Relaxed crystal structures

Rb3Nb2S11 (P21/c), relaxed in HSEsol:
{"group": "P2_1/c", "cell": {"a": 11.837, "b": 7.947, "c": 19.132, "beta": 103.92}, "sites": [["Rb", "4e", -0.0064, 0.1672, 0.3399], ["Rb", "4e", 0.2348, 0.1901, 0.1118], ["Rb", "4e", 0.4591, 0.1572, 0.3573], ["Nb", "4e", 0.1957, 0.7307, 0.9933], ["Nb", "4e", 0.2886, 0.6393, 0.3373], ["S", "4e", 0.0036, 0.1266, 0.5129], ["S", "4e", 0.0817, 0.5134, 0.4529], ["S", "4e", 0.1046, 0.7299, 0.84], ["S", "4e", 0.2009, 0.6054, 0.7795], ["S", "4e", 0.2341, 0.0731, 0.7628], ["S", "4e", 0.2457, 0.0533, 0.4662], ["S", "4e", 0.2537, 0.0023, 0.9491], ["S", "4e", 0.2602, 0.7355, 0.6103], ["S", "4e", 0.3658, 0.629, 0.9568], ["S", "4e", 0.4761, 0.7245, 0.3164], ["S", "4e", 0.4847, 0.5712, 0.4045]]}

RbPt2S3 (R-3m), relaxed in HSEsol:
{"group": "R-3m", "cell": {"a": 7.027, "c": 20.041}, "sites": [["Rb", "6c", 0, 0, 0.1933], ["Pt", "3a", 0, 0, 0], ["Pt", "9e", 0.5, 0, 0], ["S", "18h", 0.1699, 0.8301, 0.0577]]}

RbPt2S3 (P-3m1), relaxed in HSEsol:
{"group": "P-3m1", "cell": {"a": 7.044, "c": 6.697}, "sites": [["Rb", "2d", "2/3", "1/3", 0.4172], ["Pt", "1a", 0, 0, 0], ["Pt", "3e", 0.5, 0, 0], ["S", "6i", 0.1698, 0.8302, 0.1713]]}

Rb2AgNbS4 (Fddd), relaxed in HSEsol:
{"group": "Fddd", "origin": 2, "cell": {"a": 5.874, "b": 13.581, "c": 23.401}, "sites": [["Rb", "16g", 0.125, 0.125, 0.3048], ["Nb", "8a", 0.125, 0.125, 0.125], ["Ag", "8b", 0.125, 0.125, 0.625], ["S", "32h", 0.3409, 0.2246, 0.1813]]}

RbPaS3 (Pm-3m), relaxed in HSEsol:
{"group": "Pm-3m", "cell": {"a": 5.198}, "sites": [["Rb", "1a", 0, 0, 0], ["Pa", "1b", 0.5, 0.5, 0.5], ["S", "3c", 0, 0.5, 0.5]]}

RbPaS3 (I4/mcm), relaxed in HSEsol:
{"group": "I4/mcm", "cell": {"a": 7.319, "c": 10.406}, "sites": [["Rb", "4b", 0, 0.5, 0.25], ["Pa", "4c", 0, 0, 0], ["S", "4a", 0, 0, 0.25], ["S", "8h", 0.2265, 0.7265, 0]]}

Rb2PaNbS6 (Fm-3m), relaxed in HSEsol:
{"group": "Fm-3m", "cell": {"a": 10.029}, "sites": [["Rb", "8c", 0.25, 0.25, 0.25], ["Nb", "4a", 0, 0, 0], ["Pa", "4b", 0.5, 0.5, 0.5], ["S", "24e", 0.2416, 0, 0]]}

RbPaS3 (R-3), relaxed in HSEsol:
{"group": "R-3", "cell": {"a": 7.039, "c": 21.791}, "sites": [["Rb", "6c", 0, 0, 0.1376], ["Pa", "6c", 0, 0, 0.336], ["S", "18f", 0.0059, 0.4081, 0.9306]]}

RbPaS3 (Cmcm), relaxed in HSEsol:
{"group": "Cmcm", "cell": {"a": 3.988, "b": 13.829, "c": 10.051}, "sites": [["Rb", "4c", 0, 0.2597, 0.25], ["Pa", "4a", 0, 0, 0], ["S", "4c", 0, 0.9509, 0.25], ["S", "8f", 0, 0.6192, 0.455]]}

RbPaS3 (Pnma), relaxed in HSEsol:
{"group": "Pnma", "cell": {"a": 9.295, "b": 4.058, "c": 15.23}, "sites": [["Rb", "4c", 0.4433, 0.25, 0.8191], ["Pa", "4c", 0.1729, 0.25, 0.0558], ["S", "4c", 0.2718, 0.25, 0.203], ["S", "4c", 0.1781, 0.25, 0.4956], ["S", "4c", 0.0121, 0.25, 0.9061]]}
